Relaxed crystal structures

HoSeF (Pnma), relaxed in r2SCAN+rVV10:
{"group": "Pnma", "cell": {"a": 9.835, "b": 4.05, "c": 6.244}, "sites": [["Ho", "4c", 0.0778, 0.25, 0.2331], ["Se", "4c", 0.3332, 0.25, 0.0345], ["F", "4c", 0.4678, 0.25, 0.5917]]}

HoOF (R-3m), relaxed in r2SCAN+rVV10:
{"group": "R-3m", "cell": {"a": 3.753, "c": 18.641}, "sites": [["Ho", "6c", 0, 0, 0.2418], ["O", "6c", 0, 0, 0.1211], ["F", "6c", 0, 0, 0.3694]]}

HoOBr (P4/nmm), relaxed in r2SCAN+rVV10:
{"group": "P4/nmm", "origin": 2, "cell": {"a": 3.793, "c": 8.235}, "sites": [["Ho", "2c", 0.25, 0.25, 0.1362], ["O", "2a", 0.75, 0.25, 0], ["Br", "2c", 0.25, 0.25, 0.6667]]}

HoSBr (Pmmn), relaxed in r2SCAN+rVV10:
{"group": "Pmmn", "origin": 2, "cell": {"a": 4.018, "b": 5.327, "c": 7.995}, "sites": [["Ho", "2b", 0.25, 0.75, 0.14], ["S", "2a", 0.25, 0.25, 0.0894], ["Br", "2a", 0.25, 0.25, 0.6186]]}

HoOCl (Pmmn), relaxed in r2SCAN+rVV10:
{"group": "Pmmn", "origin": 2, "cell": {"a": 3.73, "b": 4.117, "c": 8.27}, "sites": [["Ho", "2b", 0.25, 0.75, 0.1265], ["O", "2a", 0.25, 0.25, 0.0308], ["Cl", "2a", 0.25, 0.25, 0.6459]]}

HoScO2Cl2 (Pmmn), relaxed in r2SCAN+rVV10:
{"group": "Pmmn", "origin": 2, "cell": {"a": 3.616, "b": 3.818, "c": 15.647}, "sites": [["Ho", "2b", 0.25, 0.75, 0.0738], ["O", "2a", 0.25, 0.25, 0.002], ["Cl", "2b", 0.25, 0.75, 0.8334], ["Sc", "2a", 0.25, 0.25, 0.5613], ["O", "2b", 0.25, 0.75, 0.5169], ["Cl", "2b", 0.25, 0.75, 0.3259]]}

HoScO2Br2 (Pmmn), relaxed in r2SCAN+rVV10:
{"group": "Pmmn", "origin": 2, "cell": {"a": 3.679, "b": 3.847, "c": 17.021}, "sites": [["Ho", "2b", 0.25, 0.75, 0.0666], ["O", "2a", 0.25, 0.25, 0.0016], ["Br", "2b", 0.25, 0.75, 0.8369], ["Sc", "2a", 0.25, 0.25, 0.5547], ["O", "2b", 0.25, 0.75, 0.5141], ["Br", "2b", 0.25, 0.75, 0.3311]]}

HoScO2Br2 (P2/c), relaxed in r2SCAN+rVV10:
{"group": "P2/n", "cell": {"a": 8.284, "b": 18.24, "c": 8.53, "beta": 92.18}, "sites": [["Ho", "2e", 0.25, 0.9384, 0.25], ["Ho", "4g", 0.6496, 0.9377, 0.0505], ["Ho", "4g", 0.0503, 0.9376, 0.8504], ["O", "2f", 0.25, -0.0006, 0.75], ["O", "4g", 0.65, -0.0011, 0.5498], ["O", "4g", 0.0499, 0.0002, 0.35], ["Br", "2e", 0.25, 0.1546, 0.25], ["Br", "4g", 0.6527, 0.1524, 0.0484], ["Br", "4g", 0.0489, 0.1521, 0.8473], ["Sc", "2f", 0.25, 0.5507, 0.75], ["Sc", "4g", 0.6501, 0.5506, 0.9492], ["Sc", "4g", 0.4504, 0.5519, 0.3503], ["O", "2e", 0.25, 0.4882, 0.25], ["O", "4g", 0.6497, 0.4866, 0.4502], ["O", "4g", 0.4498, 0.4861, 0.8499], ["Br", "2e", 0.25, 0.6596, 0.25], ["Br", "4g", 0.6526, 0.6578, 0.4508], ["Br", "4g", 0.4524, 0.6573, 0.8448]]}

Ho5O5Br3Cl2 (P4/n), relaxed in r2SCAN+rVV10:
{"group": "P4/n", "origin": 2, "cell": {"a": 8.407, "c": 17.432}, "sites": [["Ho", "2c", 0.25, 0.25, 0.9368], ["Ho", "8g", 0.6478, 0.4475, 0.9344], ["O", "2a", 0.25, 0.75, 0], ["O", "8g", 0.4503, 0.3499, 0.0025], ["Br", "2c", 0.25, 0.25, 0.163], ["Cl", "8g", 0.6601, 0.4545, 0.1479], ["Ho", "2c", 0.25, 0.25, 0.4355], ["Ho", "8g", 0.6497, 0.0504, 0.4348], ["O", "2b", 0.25, 0.75, 0.5], ["O", "8g", 0.4501, 0.15, 0.5007], ["Br", "2c", 0.25, 0.25, 0.6617], ["Br", "8g", 0.653, 0.049, 0.6589]]}

Ho5O5Br3Cl2 (P4/n), relaxed in r2SCAN:
{"group": "P4/n", "origin": 2, "cell": {"a": 8.441, "c": 18.173}, "sites": [["Ho", "2c", 0.25, 0.25, 0.9393], ["Ho", "8g", 0.648, 0.4477, 0.9373], ["O", "2a", 0.25, 0.75, 0], ["O", "8g", 0.4502, 0.3498, 0.0021], ["Br", "2c", 0.25, 0.25, 0.1565], ["Cl", "8g", 0.6585, 0.4534, 0.1427], ["Ho", "2c", 0.25, 0.25, 0.4379], ["Ho", "8g", 0.6498, 0.0502, 0.4377], ["O", "2b", 0.25, 0.75, 0.5], ["O", "8g", 0.45, 0.15, 0.5003], ["Br", "2c", 0.25, 0.25, 0.6546], ["Br", "8g", 0.6512, 0.0496, 0.6535]]}

HoYO2Br2 (P4/n), relaxed in r2SCAN+rVV10:
{"group": "P4/n", "origin": 2, "cell": {"a": 8.496, "c": 18.022}, "sites": [["Y", "2c", 0.25, 0.25, 0.9375], ["Y", "8g", 0.6496, 0.4495, 0.9367], ["O", "2a", 0.25, 0.75, 0], ["O", "8g", 0.4502, 0.35, 0.0008], ["Br", "2c", 0.25, 0.25, 0.1572], ["Br", "8g", 0.6535, 0.4516, 0.1544], ["Ho", "2c", 0.25, 0.25, 0.4387], ["Ho", "8g", 0.6495, 0.0506, 0.4378], ["O", "2b", 0.25, 0.75, 0.5], ["O", "8g", 0.4502, 0.15, 0.5008], ["Br", "2c", 0.25, 0.25, 0.6552], ["Br", "8g", 0.6537, 0.0483, 0.6524]]}

HoScO2Cl2 (P21/m), relaxed in r2SCAN+rVV10:
{"group": "P2_1/m", "cell": {"a": 6.721, "b": 3.841, "c": 17.878, "beta": 95.4}, "sites": [["Ho", "2e", 0.1023, 0.75, 0.0772], ["Ho", "2e", 0.6025, 0.25, 0.0773], ["O", "2e", 0.0729, 0.75, 0.9535], ["O", "2e", 0.5721, 0.25, 0.9534], ["Cl", "2e", 0.2923, 0.25, 0.17], ["Cl", "2e", 0.7931, 0.75, 0.1718], ["Sc", "2e", 0.1389, 0.75, 0.5551], ["Sc", "2e", 0.6388, 0.75, 0.5554], ["O", "2e", 0.1296, 0.25, 0.5173], ["O", "2e", 0.6292, 0.25, 0.5175], ["Cl", "2e", 0.0846, 0.25, 0.3419], ["Cl", "2e", 0.5863, 0.25, 0.3419]]}

HoScO2Cl2 (P21/c), relaxed in r2SCAN+rVV10:
{"group": "P2_1/a", "cell": {"a": 6.716, "b": 3.84, "c": 17.878, "beta": 96.23}, "sites": [["Ho", "4e", 0.3555, 0.0003, 0.0774], ["O", "4e", 0.3207, -0.0003, 0.9534], ["Cl", "4e", 0.0495, -0.0028, 0.1713], ["Sc", "4e", 0.391, 0.7491, 0.5554], ["O", "4e", 0.38, 0.2488, 0.5172], ["Cl", "4e", 0.3293, 0.2988, 0.3418]]}

Ho5O5Br3Cl2 (P4/nmm), relaxed in r2SCAN+rVV10:
{"group": "P4/nmm", "origin": 2, "cell": {"a": 3.808, "c": 37.956}, "sites": [["Ho", "2c", 0.25, 0.25, 0.0294], ["Ho", "2c", 0.25, 0.25, 0.2453], ["Ho", "2c", 0.25, 0.25, 0.4216], ["Ho", "2c", 0.25, 0.25, 0.6374], ["Ho", "2c", 0.25, 0.25, 0.8137], ["O", "2a", 0.75, 0.25, 0], ["O", "4f", 0.75, 0.25, 0.2158], ["O", "4f", 0.75, 0.25, 0.3922], ["Br", "2c", 0.25, 0.25, 0.928], ["Br", "2c", 0.25, 0.25, 0.1437], ["Br", "2c", 0.25, 0.25, 0.5358], ["Cl", "2c", 0.25, 0.25, 0.3271], ["Cl", "2c", 0.25, 0.25, 0.7192]]}

Ho5O5Br3Cl2 (R-3m), relaxed in r2SCAN+rVV10:
{"group": "R-3m", "cell": {"a": 3.769, "c": 144.214}, "sites": [["Ho", "6c", 0, 0, 0.0565], ["Ho", "6c", 0, 0, 0.1422], ["Ho", "6c", 0, 0, 0.2574], ["Ho", "6c", 0, 0, 0.3431], ["Ho", "6c", 0, 0, 0.456], ["O", "6c", 0, 0, 0.072], ["O", "6c", 0, 0, 0.1266], ["O", "6c", 0, 0, 0.2729], ["O", "6c", 0, 0, 0.3275], ["O", "6c", 0, 0, 0.4716], ["Br", "6c", 0, 0, 0.0231], ["Br", "6c", 0, 0, 0.1778], ["Br", "6c", 0, 0, 0.2239], ["Cl", "6c", 0, 0, 0.378], ["Cl", "6c", 0, 0, 0.4212]]}
